Relaxed structures: Pd4Ag

Films of Pd4Ag with (10-11) faces were cut to different thicknesses. Each has the bulk's composition, and bare surfaces. Indices refer to the conventional cell of the ordered crystal (R-3m). On the cubic axes of the simpler crystal in which Pd and Ag aren't told apart, (10-11) is of the type {733}. The in-plane lattice was held at the bulk's, and all atoms relaxed.

The (10-11) surface of Pd4Ag (R-3m), 4.8 Å film, relaxed in r2SCAN:
10
Lattice="2.7781 0 0 -1.3891 11.4894 0 0 0 17.287" pbc="T T F"
Pd 1.389 9.317 6.471
Ag 1.389 0.003 7.405
Pd 1.389 6.885 7.384
Pd 0 4.606 7.556
Pd 0 2.141 8.474
Pd 0 8.845 8.813
Pd 0 6.38 9.731
Pd 1.389 4.101 9.903
Ag 1.389 10.983 9.882
Pd 1.389 1.669 10.816

The (10-11) surface of Pd4Ag (R-3m), 4.8 Å film, relaxed in PBEsol:
10
Lattice="2.7528 0 0 -1.3764 11.3896 0 0 0 17.287" pbc="T T F"
Pd 1.376 9.244 6.501
Ag 1.376 0.007 7.424
Pd 1.376 6.828 7.407
Pd 0 4.57 7.559
Pd 0 2.128 8.477
Pd 0 8.762 8.81
Pd 0 6.321 9.728
Pd 1.376 4.063 9.88
Ag 1.376 10.883 9.863
Pd 1.376 1.646 10.786

The (10-11) surface of Pd4Ag (R-3m), 7.1 Å film, relaxed in r2SCAN:
15
Lattice="2.7781 0 0 -1.3891 11.4894 0 0 0 19.6651" pbc="T T F"
Pd 1.389 9.101 6.638
Pd 0 4.525 7.085
Ag 0 11.405 7.336
Pd 1.389 6.722 7.877
Pd 0 2.153 8.318
Pd 0 8.896 8.955
Pd 1.389 4.308 9.395
Ag 1.389 11.154 9.833
Pd 0 6.51 10.27
Pd 1.389 1.922 10.71
Pd 1.389 8.665 11.348
Pd 0 4.096 11.788
Ag 0 10.903 12.329
Pd 1.389 6.293 12.58
Pd 0 1.717 13.027

The (10-11) surface of Pd4Ag (R-3m), 7.1 Å film, relaxed in PBEsol:
15
Lattice="2.7528 0 0 -1.3764 11.3896 0 0 0 19.6651" pbc="T T F"
Pd 1.376 9.036 6.666
Pd 0 4.499 7.115
Ag 0 11.312 7.368
Pd 1.376 6.672 7.89
Pd 0 2.139 8.337
Pd 0 8.82 8.958
Pd 1.376 4.27 9.403
Ag 1.376 11.057 9.833
Pd 0 6.454 10.262
Pd 1.376 1.904 10.707
Pd 1.376 8.586 11.328
Pd 0 4.052 11.775
Ag 0 10.801 12.298
Pd 1.376 6.225 12.55
Pd 0 1.688 12.999

The (10-11) surface of Pd4Ag (R-3m), 9.5 Å film, relaxed in r2SCAN:
20
Lattice="2.7781 0 0 -1.3891 11.4894 0 0 0 22.0433" pbc="T T F"
Pd 1.389 9.087 6.628
Pd 0 4.516 7.092
Ag 0 11.415 7.282
Pd 1.389 6.71 7.891
Pd 0 2.148 8.325
Pd 0 8.904 8.931
Pd 1.389 4.309 9.405
Ag 1.389 11.182 9.774
Pd 0 6.524 10.298
Pd 1.389 1.919 10.754
Pd 1.389 8.731 11.289
Pd 0 4.126 11.746
Ag 0 10.958 12.27
Pd 1.389 6.341 12.638
Pd 0 1.747 13.112
Pd 0 8.502 13.718
Pd 1.389 3.941 14.152
Ag 1.389 10.725 14.762
Pd 0 6.134 14.952
Pd 1.389 1.563 15.415

The (10-11) surface of Pd4Ag (R-3m), 9.5 Å film, relaxed in PBEsol:
20
Lattice="2.7528 0 0 -1.3764 11.3896 0 0 0 22.0433" pbc="T T F"
Pd 1.376 9.019 6.668
Pd 0 4.49 7.125
Ag 0 11.318 7.329
Pd 1.376 6.659 7.915
Pd 0 2.135 8.351
Pd 0 8.824 8.949
Pd 1.376 4.274 9.415
Ag 1.376 11.083 9.789
Pd 0 6.467 10.303
Pd 1.376 1.906 10.753
Pd 1.376 8.652 11.29
Pd 0 4.091 11.74
Ag 0 10.864 12.254
Pd 1.376 6.284 12.628
Pd 0 1.734 13.094
Pd 0 8.423 13.692
Pd 1.376 3.899 14.128
Ag 1.376 10.629 14.715
Pd 0 6.068 14.918
Pd 1.376 1.539 15.375
